Relaxed structures: C2/c GdNbO4(010) on Fd-3m Si(110)

3 cells of GdNbO4(010) on 4 of Si(110), with [102] along [1-10]; the film is strained by +3.8% and −1.0% in the plane and −0.6% along its normal. The learned potential PET-MAD placed the film on the substrate, for up to three pairs of terminations. DFT then relaxed up to 6 Å on each side of the interface, with the rest of the substrate held and the rest of the film rigid, and the same atoms of each slab alone.

The interface (24 Gd, 8 H, 24 Nb, 96 O and 96 Si atoms), relaxed in r2SCAN+rVV10:
248
Lattice="-7.6806 0 0 -3.8403 -10.862 0 0 0 60.48" pbc="T T F"
H -7.673 -8.639 7.857
H -3.832 -8.639 7.857
H -9.589 -6.282 7.857
H -5.749 -6.282 7.857
H -7.673 -3.208 7.857
H -3.832 -3.208 7.857
H -5.749 -0.851 7.857
H -1.909 -0.851 7.857
Si -9.593 -10.842 9.073
Si -5.753 -10.842 9.073
Si -7.672 -9.507 9.074
Si -3.832 -9.507 9.074
Si -5.753 -5.411 9.073
Si -1.913 -5.411 9.073
Si -7.672 -4.076 9.074
Si -3.832 -4.076 9.074
Si -7.675 -8.139 10.974
Si -3.834 -8.139 10.974
Si -9.594 -6.785 10.972
Si -5.754 -6.785 10.972
Si -7.675 -2.708 10.974
Si -3.835 -2.708 10.974
Si -5.754 -1.354 10.972
Si -1.913 -1.354 10.972
Si -9.598 -10.858 12.887
Si -5.758 -10.858 12.887
Si -7.677 -9.503 12.886
Si -3.836 -9.503 12.886
Si -9.598 -5.427 12.887
Si -5.758 -5.427 12.887
Si -7.677 -4.072 12.886
Si -3.836 -4.072 12.886
Si -7.681 -8.146 14.8
Si -3.84 -8.146 14.8
Si -9.601 -6.789 14.8
Si -5.76 -6.789 14.8
Si -7.681 -2.716 14.8
Si -3.84 -2.716 14.8
Si -5.76 -1.358 14.8
Si -1.92 -1.358 14.8
Si -7.681 -9.504 16.721
Si -3.84 -9.504 16.721
Si -5.76 -5.431 16.721
Si -1.92 -5.431 16.721
Si -7.681 -4.073 16.721
Si -3.84 -4.073 16.721
Si -5.76 0 16.721
Si -1.92 0 16.721
Si -7.681 -8.146 18.641
Si -3.84 -8.146 18.641
Si -9.601 -6.789 18.641
Si -5.76 -6.789 18.641
Si -7.681 -2.716 18.641
Si -3.84 -2.716 18.641
Si -5.76 -1.358 18.641
Si -1.92 -1.358 18.641
Si -7.681 -9.504 20.561
Si -3.84 -9.504 20.561
Si -5.76 -5.431 20.561
Si -1.92 -5.431 20.561
Si -7.681 -4.073 20.561
Si -3.84 -4.073 20.561
Si -5.76 0 20.561
Si -1.92 0 20.561
Si -7.681 -8.146 22.481
Si -3.84 -8.146 22.481
Si -9.601 -6.789 22.481
Si -5.76 -6.789 22.481
Si -7.681 -2.716 22.481
Si -3.84 -2.716 22.481
Si -5.76 -1.358 22.481
Si -1.92 -1.358 22.481
Si -7.681 -9.504 24.401
Si -3.84 -9.504 24.401
Si -5.76 -5.431 24.401
Si -1.92 -5.431 24.401
Si -7.681 -4.073 24.401
Si -3.84 -4.073 24.401
Si -5.76 0 24.401
Si -1.92 0 24.401
Si -3.811 -8.158 26.31
Si -7.662 -8.146 26.327
Si -9.579 -6.804 26.309
Si -5.735 -6.795 26.344
Si -7.706 -2.709 26.344
Si -3.861 -2.702 26.309
Si -5.778 -1.36 26.327
Si -1.949 -1.346 26.31
Si -5.783 -10.805 28.177
Si -3.816 -9.563 28.176
Si -1.93 -5.412 28.206
Si -3.83 -4.095 28.206
Si -7.726 -9.478 28.257
Si -5.766 -5.41 28.272
Si -7.675 -4.097 28.272
Si -5.714 -0.029 28.258
Si -5.939 -6.955 30.01
Si -9.944 -6.813 30.028
Si -3.494 -2.696 30.029
Si -7.5 -2.553 30.011
Si -4.058 -8.308 30.084
Si -1.701 -1.2 30.084
Si -7.947 -8.112 30.162
Si -5.491 -1.397 30.162
O -2.543 -6.077 31.591
O -3.215 -3.432 31.591
O -6.031 -6.527 31.686
O -7.407 -2.981 31.686
O -10.71 -10.423 32.043
O -6.568 -9.948 32.046
Gd -10.508 -8.344 32.748
Nb -6.687 -8.302 32.665
Nb -6.75 -1.206 32.664
Gd -2.929 -1.167 32.749
Gd -6.718 -4.754 32.792
Nb -2.878 -4.755 32.959
O -8.335 -8.165 33.604
O -5.102 -1.346 33.603
O -4.938 -8.334 33.692
O -8.782 -4.867 33.663
O -4.655 -4.645 33.663
O -0.818 -1.177 33.692
O -3.035 -6.532 34.292
O -2.721 -2.979 34.292
O -6.547 -6.344 34.469
O -6.89 -3.169 34.471
O -6.966 -10.553 34.563
O -10.311 -9.823 34.56
Nb -4.819 -6.593 35.195
Nb -8.618 -2.918 35.196
Nb -8.639 -10.187 35.351
Gd -4.798 -10.187 35.388
Gd -8.631 -6.547 35.455
Gd -4.805 -2.965 35.455
O -5.107 -8.021 36.338
O -4.452 -5.137 36.316
O -8.983 -4.375 36.316
O -0.648 -1.49 36.339
O -8.26 -8.685 36.375
O -5.176 -0.827 36.375
O -6.338 -10.541 37.226
O -10.935 -9.832 37.223
O -2.498 -6.92 37.226
O -7.095 -6.212 37.223
O -6.338 -3.3 37.226
O -3.255 -2.591 37.223
Gd -6.719 -8.375 38.121
Gd -2.878 -4.754 38.121
Gd -6.719 -1.134 38.121
Nb -10.559 -8.376 38.321
Nb -6.718 -4.755 38.321
Nb -2.878 -1.135 38.321
O -8.836 -8.546 39.162
O -4.601 -8.205 39.16
O -4.996 -4.925 39.162
O -8.441 -4.584 39.16
O -1.156 -1.304 39.162
O -4.601 -0.964 39.16
O -10.755 -10.357 39.87
O -6.521 -10.014 39.872
O -6.915 -6.737 39.87
O -2.681 -6.393 39.872
O -3.075 -3.116 39.87
O -6.521 -2.772 39.872
Nb -4.798 -10.188 40.711
Nb -8.638 -6.568 40.711
Nb -4.798 -2.947 40.711
Gd -8.638 -10.187 40.91
Gd -4.797 -6.566 40.91
Gd -8.638 -2.946 40.91
O -4.419 -8.731 41.806
O -9.014 -8.023 41.809
O -8.259 -5.11 41.806
O -5.174 -4.402 41.809
O -4.419 -1.49 41.806
O -1.334 -0.781 41.809
O -10.179 -10.541 42.701
O -7.095 -9.832 42.698
O -6.338 -6.92 42.701
O -3.255 -6.212 42.698
O -2.498 -3.3 42.701
O -7.095 -2.591 42.698
Gd -10.559 -8.375 43.595
Gd -6.719 -4.754 43.595
Gd -2.878 -1.134 43.595
Nb -6.718 -8.376 43.796
Nb -2.878 -4.755 43.796
Nb -6.718 -1.135 43.796
O -4.996 -8.546 44.637
O -8.441 -8.205 44.634
O -8.836 -4.925 44.637
O -4.601 -4.584 44.634
O -4.996 -1.304 44.637
O -0.76 -0.964 44.634
O -6.915 -10.357 45.345
O -10.361 -10.014 45.346
O -3.075 -6.737 45.345
O -6.521 -6.393 45.346
O -6.915 -3.116 45.345
O -2.681 -2.772 45.346
Nb -8.638 -10.188 46.185
Nb -4.798 -6.568 46.185
Nb -8.638 -2.947 46.185
Gd -4.797 -10.187 46.385
Gd -8.638 -6.566 46.385
Gd -4.798 -2.946 46.385
O -8.259 -8.731 47.281
O -5.174 -8.023 47.284
O -4.419 -5.11 47.281
O -9.014 -4.402 47.284
O -0.579 -1.49 47.281
O -5.174 -0.781 47.284
O -6.364 -10.52 48.149
O -10.916 -9.856 48.148
O -2.523 -6.899 48.149
O -7.075 -6.235 48.148
O -6.364 -3.279 48.149
O -3.235 -2.615 48.148
Gd -6.722 -8.376 49.048
Gd -2.882 -4.755 49.048
Gd -6.722 -1.135 49.048
Nb -10.563 -8.376 49.22
Nb -6.723 -4.755 49.22
Nb -2.883 -1.135 49.22
O -8.834 -8.574 50.023
O -4.613 -8.184 50.022
O -4.994 -4.953 50.023
O -8.454 -4.563 50.022
O -1.153 -1.332 50.023
O -4.613 -0.942 50.022
O -10.726 -10.314 50.843
O -6.562 -10.067 50.838
O -6.885 -6.693 50.843
O -2.722 -6.446 50.838
O -3.045 -3.073 50.843
O -6.562 -2.825 50.838
Gd -8.644 -10.19 51.695
Nb -4.804 -10.19 51.674
Nb -8.645 -6.569 51.674
Gd -4.804 -6.569 51.695
Gd -8.644 -2.949 51.695
Nb -4.804 -2.949 51.674
O -4.752 -8.669 52.684
O -8.695 -8.092 52.684
O -8.592 -5.048 52.684
O -4.855 -4.472 52.684
O -4.752 -1.428 52.684
O -1.015 -0.851 52.684

The strained slab of C2/c GdNbO4(010) alone (24 Gd, 24 Nb and 96 O atoms), relaxed in r2SCAN+rVV10:
144
Lattice="-7.6806 0 0 -3.8403 -10.862 0 0 0 34.56" pbc="T T F"
O -10.504 -10.507 6.801
O -6.764 -9.88 6.801
O -6.664 -6.886 6.801
O -2.924 -6.259 6.801
O -2.824 -3.266 6.801
O -6.764 -2.638 6.801
Gd -10.553 -8.383 7.753
Nb -6.713 -8.383 7.838
Gd -6.713 -4.763 7.753
Nb -2.873 -4.763 7.838
Nb -6.713 -1.142 7.838
Gd -2.873 -1.142 7.753
O -4.949 -8.497 8.662
O -8.477 -8.269 8.665
O -8.79 -4.876 8.662
O -4.636 -4.649 8.665
O -4.949 -1.256 8.663
O -0.796 -1.028 8.665
O -6.906 -10.373 9.47
O -10.36 -10.012 9.469
O -3.066 -6.752 9.47
O -6.519 -6.391 9.469
O -6.906 -3.132 9.47
O -2.679 -2.771 9.469
Nb -8.633 -10.19 10.279
Nb -4.792 -6.569 10.279
Nb -8.632 -2.948 10.279
Gd -4.792 -10.191 10.459
Gd -8.632 -6.57 10.459
Gd -4.792 -2.949 10.459
O -8.294 -8.725 11.368
O -5.128 -8.035 11.367
O -4.454 -5.105 11.368
O -8.968 -4.414 11.367
O -0.613 -1.484 11.368
O -5.128 -0.793 11.367
O -6.331 -10.544 12.254
O -10.928 -9.835 12.251
O -2.491 -6.923 12.254
O -7.088 -6.214 12.251
O -6.331 -3.303 12.254
O -3.248 -2.594 12.251
Gd -6.712 -8.378 13.148
Gd -2.871 -4.757 13.148
Gd -6.712 -1.137 13.148
Nb -10.552 -8.379 13.349
Nb -6.711 -4.758 13.349
Nb -2.871 -1.138 13.349
O -8.829 -8.548 14.19
O -4.594 -8.208 14.187
O -4.989 -4.928 14.19
O -8.434 -4.587 14.187
O -1.149 -1.307 14.19
O -4.594 -0.967 14.187
O -10.748 -10.36 14.898
O -6.514 -10.017 14.899
O -6.908 -6.74 14.898
O -2.674 -6.396 14.899
O -3.068 -3.119 14.898
O -6.514 -2.775 14.899
Nb -4.791 -10.191 15.738
Nb -8.631 -6.571 15.738
Nb -4.791 -2.95 15.738
Gd -8.631 -10.19 15.938
Gd -4.79 -6.569 15.938
Gd -8.631 -2.948 15.938
O -4.412 -8.734 16.834
O -9.007 -8.025 16.837
O -8.252 -5.113 16.834
O -5.167 -4.405 16.837
O -4.412 -1.493 16.834
O -1.327 -0.784 16.837
O -10.171 -10.544 17.728
O -7.088 -9.835 17.725
O -6.331 -6.923 17.728
O -3.248 -6.214 17.725
O -2.491 -3.303 17.728
O -7.088 -2.594 17.725
Gd -10.552 -8.378 18.623
Gd -6.712 -4.757 18.623
Gd -2.871 -1.137 18.623
Nb -6.711 -8.379 18.823
Nb -2.871 -4.758 18.823
Nb -6.711 -1.138 18.823
O -4.989 -8.548 19.664
O -8.434 -8.208 19.662
O -8.829 -4.928 19.664
O -4.594 -4.587 19.662
O -4.989 -1.307 19.664
O -0.753 -0.967 19.662
O -6.908 -10.36 20.373
O -10.354 -10.017 20.374
O -3.068 -6.74 20.373
O -6.514 -6.396 20.374
O -6.908 -3.119 20.373
O -2.674 -2.775 20.374
Nb -8.631 -10.191 21.213
Nb -4.791 -6.571 21.213
Nb -8.631 -2.95 21.213
Gd -4.79 -10.19 21.413
Gd -8.631 -6.569 21.413
Gd -4.79 -2.948 21.413
O -8.252 -8.734 22.308
O -5.167 -8.025 22.311
O -4.412 -5.113 22.308
O -9.007 -4.405 22.311
O -0.572 -1.493 22.308
O -5.167 -0.784 22.311
O -6.357 -10.523 23.176
O -10.909 -9.859 23.176
O -2.516 -6.902 23.176
O -7.068 -6.238 23.176
O -6.357 -3.282 23.176
O -3.228 -2.617 23.176
Gd -6.715 -8.379 24.076
Gd -2.874 -4.758 24.076
Gd -6.715 -1.138 24.076
Nb -10.556 -8.379 24.248
Nb -6.716 -4.758 24.248
Nb -2.876 -1.137 24.248
O -4.606 -8.186 25.05
O -8.447 -4.566 25.05
O -4.606 -0.945 25.05
O -8.827 -8.577 25.05
O -4.986 -4.956 25.05
O -1.146 -1.335 25.05
O -10.718 -10.317 25.871
O -6.555 -10.069 25.866
O -6.878 -6.696 25.871
O -2.715 -6.449 25.866
O -3.038 -3.076 25.871
O -6.555 -2.828 25.866
Gd -8.637 -10.193 26.722
Nb -4.797 -10.193 26.702
Nb -8.637 -6.572 26.702
Gd -4.797 -6.572 26.722
Gd -8.637 -2.951 26.722
Nb -4.797 -2.951 26.702
O -4.745 -8.672 27.712
O -8.688 -8.095 27.711
O -8.585 -5.051 27.712
O -4.848 -4.474 27.711
O -4.745 -1.431 27.712
O -1.008 -0.854 27.711
